Relaxed structures: P-62m SrP(10-10) on F-43m BAs(110)

1 cell of SrP(10-10) on 3 of BAs(110), with [0001] along [1-1-2]; the film is strained by +2.8% and −2.9% in the plane and +0.0% along its normal. The learned potential PET-MAD placed the film on the substrate, for up to three pairs of terminations. DFT then relaxed up to 6 Å on each side of the interface, with the rest of the substrate held and the rest of the film rigid, and the same atoms of each slab alone.

The strained slab of P-62m SrP(10-10) alone (24 P and 24 Sr atoms), relaxed in r2SCAN+rVV10:
48
Lattice="3.3803 4.7805 0 -6.7606 4.7805 0 0 0 40.32" pbc="T T F"
Sr -6.072 5.683 7.308
P -3.178 5.849 7.502
P -1.892 7.678 7.499
Sr -0.347 5.222 7.572
P -1.478 1.058 9.593
P -0.178 2.894 9.592
Sr -3.246 3.685 9.686
Sr -3.838 7.686 9.765
Sr -0.189 5.116 11.82
P -3.152 5.802 12.025
P -1.859 7.705 12.024
Sr 0.386 1.121 12.192
Sr -2.994 3.511 14.182
P 0.227 3.41 14.348
P 1.522 5.312 14.353
Sr -3.563 7.504 14.526
Sr 0.155 1.264 16.676
P -4.826 3.422 16.675
P -3.58 5.296 16.676
Sr -0.438 5.262 16.675
Sr -3.564 7.505 18.826
P 0.228 3.412 19
P 1.522 5.315 19
Sr -2.994 3.511 19.167
Sr 0.386 1.121 21.158
P -3.153 5.8 21.323
P -1.859 7.703 21.328
Sr -0.183 5.114 21.501
P -1.446 1.032 23.65
P -0.199 2.906 23.651
Sr -3.226 3.655 23.651
Sr -3.818 7.653 23.65
Sr -0.184 5.114 25.802
P -3.152 5.802 25.976
P -1.859 7.705 25.975
Sr 0.386 1.121 26.142
Sr -2.994 3.511 28.133
P 0.227 3.41 28.298
P 1.522 5.312 28.303
Sr -3.563 7.504 28.476
Sr 0.145 1.285 30.627
Sr -0.461 5.296 30.552
P -4.863 3.444 30.727
P -3.556 5.291 30.729
P 0.216 3.457 32.809
P 1.49 5.277 32.814
Sr -3.71 7.601 32.788
Sr -2.688 3.291 33.021
